Relaxed crystal structures

Zn3TiO5 (P63/mmc), relaxed in r2SCAN:
{"group": "P6_3/mmc", "cell": {"a": 6.319, "c": 6.442}, "sites": [["Zn", "6h", 0.8148, 0.6296, 0.25], ["Ti", "2c", "1/3", "2/3", 0.25], ["O", "4f", "1/3", "2/3", 0.5575], ["O", "6h", 0.1641, 0.3282, 0.25]]}

Zn3TiO5 (P-3c1), relaxed in r2SCAN:
{"group": "P-3c1", "cell": {"a": 5.6, "c": 22.683}, "sites": [["Zn", "2b", 0, 0, 0], ["Ti", "4d", "1/3", "2/3", 0.01], ["Ti", "2a", 0, 0, 0.25], ["Zn", "4d", "1/3", "2/3", 0.2496], ["Zn", "12g", 0.336, 0.0003, 0.1333], ["O", "12g", 0.3408, -0.0205, 0.0424], ["O", "4c", 0, 0, 0.1578], ["O", "4d", "1/3", "2/3", 0.1548], ["O", "4d", "1/3", "2/3", 0.3464], ["O", "6f", 0.32, 0, 0.25]]}

Zn3TiO5 (Pmma), relaxed in r2SCAN:
{"group": "Pmma", "cell": {"a": 13.601, "b": 3.03, "c": 4.812}, "sites": [["Ti", "2a", 0, 0, 0], ["Zn", "4j", 0.1314, 0.5, 0.5448], ["Zn", "2e", 0.25, 0, 0.0533], ["O", "4i", 0.1321, 0, 0.8077], ["O", "4j", 0.04, 0.5, 0.2329], ["O", "2f", 0.25, 0.5, 0.311]]}

Zn3TiO5 (Pmn21), relaxed in r2SCAN:
{"group": "Pmn2_1", "cell": {"a": 3.03, "b": 13.654, "c": 4.802}, "sites": [["Ti", "2a", 0, 0.692, 0], ["Zn", "2a", 0, 0.1739, 0.038], ["Zn", "2a", 0, 0.4433, 0.9624], ["Zn", "2a", 0, 0.9388, 0.046], ["O", "2a", 0, 0.2649, 0.7276], ["O", "2a", 0, 0.3516, 0.2701], ["O", "2a", 0, 0.822, 0.799], ["O", "2a", 0, 0.5633, 0.2026], ["O", "2a", 0, 0.0545, 0.8049]]}

Zn3TiO5 (Pmn21), relaxed in r2SCAN:
{"group": "Pmn2_1", "cell": {"a": 3.061, "b": 13.869, "c": 4.724}, "sites": [["Ti", "2a", 0, 0.579, 0], ["Zn", "2a", 0, 0.2866, 0.0252], ["Zn", "2a", 0, 0.8235, 0.0275], ["Zn", "2a", 0, 0.0552, 0.0283], ["O", "2a", 0, 0.4688, 0.2534], ["O", "2a", 0, 0.3719, 0.6991], ["O", "2a", 0, 0.7067, 0.7803], ["O", "2a", 0, 0.1698, 0.7864], ["O", "2a", 0, 0.9397, 0.7884]]}

Zn3TiO5 (Pca21), relaxed in r2SCAN:
{"group": "Pca2_1", "cell": {"a": 5.288, "b": 13.885, "c": 5.219}, "sites": [["Ti", "4a", -0.011, 0.689, 0], ["Zn", "4a", 0.0405, 0.814, 0.4454], ["Zn", "4a", 0.9384, 0.9403, 0.9264], ["Zn", "4a", 0.979, 0.5667, 0.5339], ["O", "4a", 0.0999, 0.8223, 0.0545], ["O", "4a", 0.83, 0.7224, 0.6575], ["O", "4a", 0.9115, 0.9401, 0.5509], ["O", "4a", 0.887, 0.5578, 0.9154], ["O", "4a", 0.1741, 0.6561, 0.2996]]}

Zn3TiO5 (Pca21), relaxed in r2SCAN:
{"group": "Pca2_1", "cell": {"a": 5.63, "b": 13.561, "c": 5.277}, "sites": [["Ti", "4a", 0.875, 0.6909, 0.25], ["Zn", "4a", 0.0976, 0.831, 0.7182], ["Zn", "4a", 0.9069, 0.933, 0.206], ["Zn", "4a", 0.0982, 0.5474, 0.783], ["O", "4a", 0.0785, 0.8118, 0.35], ["O", "4a", 0.8835, 0.7536, 0.9259], ["O", "4a", 0.9217, 0.9501, 0.8315], ["O", "4a", 0.0817, 0.5752, 0.1491], ["O", "4a", 0.882, 0.6246, 0.5761]]}

Zn3TiO5 (Pmn21), relaxed in r2SCAN:
{"group": "Pmn2_1", "cell": {"a": 3.031, "b": 27.333, "c": 4.8}, "sites": [["Ti", "2a", 0, 0.7879, 0], ["Ti", "2a", 0, 0.404, -0.0026], ["Zn", "2a", 0, 0.1454, 0.0386], ["Zn", "2a", 0, 0.9115, 0.0464], ["Zn", "2a", 0, 0.0282, 0.0467], ["Zn", "2a", 0, 0.2798, 0.9621], ["Zn", "2a", 0, 0.6637, 0.9615], ["Zn", "2a", 0, 0.5281, 0.0332], ["O", "2a", 0, 0.1908, 0.7276], ["O", "2a", 0, 0.853, 0.7999], ["O", "2a", 0, 0.0859, 0.8053], ["O", "2a", 0, 0.9699, 0.8071], ["O", "2a", 0, 0.2339, 0.2694], ["O", "2a", 0, 0.7236, 0.2022], ["O", "2a", 0, 0.3398, 0.2023], ["O", "2a", 0, 0.6182, 0.2702], ["O", "2a", 0, 0.5737, 0.7247], ["O", "2a", 0, 0.4682, 0.7923]]}

Zn3TiO5 (Pc), relaxed in r2SCAN:
{"group": "Pn", "cell": {"a": 3.043, "b": 27.319, "c": 4.799, "beta": 89.99}, "sites": [["Ti", "2a", 0.034, 0.788, 0], ["Ti", "2a", 0.0352, 0.404, -0.0026], ["Zn", "2a", -0.0025, 0.1453, 0.0405], ["Zn", "2a", -0.0038, 0.9116, 0.0481], ["Zn", "2a", -0.0038, 0.0281, 0.0485], ["Zn", "2a", -0.0033, 0.2799, 0.9601], ["Zn", "2a", -0.0029, 0.6639, 0.9595], ["Zn", "2a", -0.0028, 0.528, 0.0352], ["O", "2a", -0.0084, 0.1906, 0.729], ["O", "2a", -0.0043, 0.8531, 0.8005], ["O", "2a", -0.0039, 0.0858, 0.8059], ["O", "2a", -0.0039, 0.9699, 0.8077], ["O", "2a", -0.0104, 0.2339, 0.2678], ["O", "2a", -0.0048, 0.7236, 0.2015], ["O", "2a", -0.0044, 0.3398, 0.2017], ["O", "2a", -0.0088, 0.6183, 0.2686], ["O", "2a", -0.0091, 0.5736, 0.7264], ["O", "2a", -0.0044, 0.4682, 0.793]]}

Zn3TiO5 (Pca21), relaxed in r2SCAN:
{"group": "Pca2_1", "cell": {"a": 5.568, "b": 28.224, "c": 5.235}, "sites": [["Zn", "4a", 0.0831, 0.029, 0.0007], ["Zn", "4a", 0.0836, 0.9143, 0.001], ["Zn", "4a", 0.084, 0.1442, 0], ["Zn", "4a", 0.0868, 0.8004, 0.0013], ["Zn", "4a", 0.0898, 0.2604, 0.9959], ["Zn", "4a", 0.0962, 0.6866, 0.9911], ["Ti", "4a", 0.1044, 0.5384, 0.1811], ["Ti", "4a", 0.1102, 0.3803, 0.9751], ["O", "4a", 0.075, 0.68, 0.3627], ["O", "4a", 0.0765, 0.256, 0.3734], ["O", "4a", 0.0786, 0.7978, 0.3788], ["O", "4a", 0.0815, 0.1429, 0.3777], ["O", "4a", 0.0817, 0.9135, 0.3789], ["O", "4a", 0.0822, 0.0284, 0.3786], ["O", "4a", 0.1045, 0.5069, 0.8546], ["O", "4a", 0.1219, 0.3515, 0.2932], ["O", "4a", 0.1446, 0.4189, 0.64], ["O", "4a", 0.1553, 0.5784, 0.4945]]}
